Relaxed structures: F-43m GaAs(110) on P42/mnm SnO2(100)

2 cells of GaAs(110) on 3 of SnO2(100), with [001] along [01-1]; the film is strained by +3.0% and −1.8% in the plane and −0.3% along its normal. The learned potential PET-MAD placed the film on the substrate, for up to three pairs of terminations. DFT then relaxed up to 6 Å on each side of the interface, with the rest of the substrate held and the rest of the film rigid, and the same atoms of each slab alone.

The strained slab of F-43m GaAs(110) alone (24 As and 24 Ga atoms), relaxed in r2SCAN+rVV10:
48
Lattice="3.2048 4.7519 0 -6.4097 4.7519 0 0 0 35.84" pbc="T T F"
As 1.813 4.505 6.742
As -1.393 6.881 6.742
Ga -2.292 1.911 7.411
Ga -5.496 4.287 7.411
Ga 1.158 3.444 8.878
Ga -2.047 5.82 8.878
As -1.273 3.457 8.971
As -4.478 5.833 8.971
As 1.922 4.616 10.934
As -1.283 6.993 10.934
Ga -2.052 2.231 10.964
Ga -5.257 4.607 10.964
As -1.27 3.446 12.939
Ga 1.159 3.431 12.938
As -4.475 5.822 12.939
Ga -2.046 5.807 12.938
Ga -2.046 2.243 14.931
Ga -5.251 4.619 14.931
As 1.935 4.634 14.931
As -1.27 7.01 14.931
As -1.27 3.446 16.923
Ga 1.159 3.431 16.923
As -4.475 5.822 16.923
Ga -2.046 5.807 16.923
Ga -2.046 2.243 18.915
Ga -5.251 4.619 18.915
As 1.935 4.634 18.915
As -1.27 7.01 18.915
As -1.27 3.446 20.907
Ga 1.159 3.431 20.907
As -4.475 5.822 20.907
Ga -2.046 5.807 20.907
Ga -2.046 2.243 22.899
Ga -5.251 4.619 22.899
As 1.935 4.634 22.899
As -1.27 7.01 22.899
As -1.284 3.427 24.904
Ga 1.151 3.417 24.874
As -4.489 5.803 24.904
Ga -2.053 5.793 24.874
As 1.934 4.646 26.865
As -1.271 7.022 26.865
Ga -2.045 2.257 26.961
Ga -5.25 4.633 26.961
Ga 0.917 3.101 28.427
Ga -2.288 5.477 28.427
As -1.39 3.318 29.098
As -4.595 5.694 29.098
